Relaxed point defects in HfAl2O5 (Cmcm)

Each is one defect in a periodic cell, named by the atoms that it adds and removes. Nearby atoms may have rearranged, and its site needn't be the most stable one. Unless it was free, the lattice is the bulk crystal's, which may come from another functional.

One O vacancy (Al24Hf12O59), relaxed in HSE06:
95
Lattice="3.6364 -9.5066 0 12.7273 -4.7533 0 7.2727 -9.5066 10.2242" pbc="T T T"
Al 7.315 -10.822 0.435
Al 10.855 -10.77 0.427
Al 9.066 -6.009 0.383
Al 14.543 -10.864 0.534
O 12.641 -11.312 0.616
O 3.665 -6.596 0.592
O 10.845 -6.558 0.615
Al 5.486 -6.105 0.551
Al 12.755 -6.104 0.552
O 1.923 -1.841 0.647
O 9.071 -11.336 0.741
O 7.326 -6.58 0.695
O 10.849 -9.106 1.118
O 9.026 -4.359 1.108
O 16.401 -13.91 1.158
O 7.315 -9.166 1.199
O 14.62 -9.162 1.174
O 5.434 -4.402 1.23
O 14.525 -11.678 2.39
O 5.465 -6.921 2.389
O 12.775 -6.904 2.389
Hf 12.679 -12.487 2.546
Hf 16.369 -12.479 2.51
Hf 10.936 -7.721 2.547
Hf 14.67 -7.728 2.53
Hf 8.979 -12.477 2.628
Hf 7.281 -7.731 2.607
O 10.86 -11.642 2.74
O 9.105 -6.912 2.777
O 16.403 -13.909 3.912
O 14.603 -9.164 3.915
O 10.966 -9.117 3.948
O 8.991 -13.865 4.032
O 12.766 -13.882 3.954
O 7.188 -9.118 4.019
O 18.21 -16.085 4.371
O 16.384 -11.336 4.394
O 14.636 -16.083 4.49
O 8.991 -11.287 4.488
O 12.799 -11.332 4.471
O 7.179 -6.544 4.496
Al 12.734 -15.587 4.588
Al 16.412 -15.571 4.632
Al 10.906 -10.829 4.557
Al 14.578 -10.826 4.648
Al 7.235 -10.774 4.731
Al 5.419 -6.008 4.737
Al 18.215 -17.766 5.497
Al 16.388 -13.004 5.496
Al 12.735 -12.941 5.601
Al 7.243 -8.173 5.645
Al 10.92 -8.181 5.602
O 16.482 -17.211 5.75
Al 9.053 -12.922 5.664
O 14.645 -12.462 5.743
O 10.876 -12.439 5.666
O 9.061 -7.686 5.688
O 7.197 -12.42 5.827
O 5.39 -7.666 5.815
O 12.721 -14.644 6.242
O 16.454 -14.643 6.234
O 10.904 -9.883 6.218
O 14.614 -9.893 6.245
O 9.031 -14.62 6.338
O 7.204 -9.863 6.33
O 14.551 -16.86 7.431
O 12.727 -12.11 7.403
O 10.921 -16.881 7.64
Hf 16.371 -16.054 7.64
O 9.102 -12.121 7.564
Hf 10.925 -11.281 7.605
Hf 9.083 -16.056 7.733
Hf 12.745 -16.029 7.654
Hf 7.278 -11.29 7.732
Hf 14.532 -11.296 7.655
O 18.19 -16.85 7.909
O 16.345 -12.099 7.892
O 18.099 -19.376 9.043
O 16.29 -14.613 9.017
O 14.592 -19.401 9.065
O 9.107 -14.654 9.117
O 12.772 -14.673 9.121
O 7.334 -9.9 9.121
O 16.288 -17.19 9.541
O 10.97 -12.467 9.507
O 21.831 -21.98 9.628
O 12.797 -17.224 9.571
O 20.063 -17.208 9.649
O 14.427 -12.428 9.57
Al 18.153 -17.67 9.696
Al 16.318 -12.915 9.693
Al 14.558 -17.755 9.835
Al 10.941 -17.731 9.768
Al 9.142 -12.997 9.799
Al 12.711 -13.034 9.861
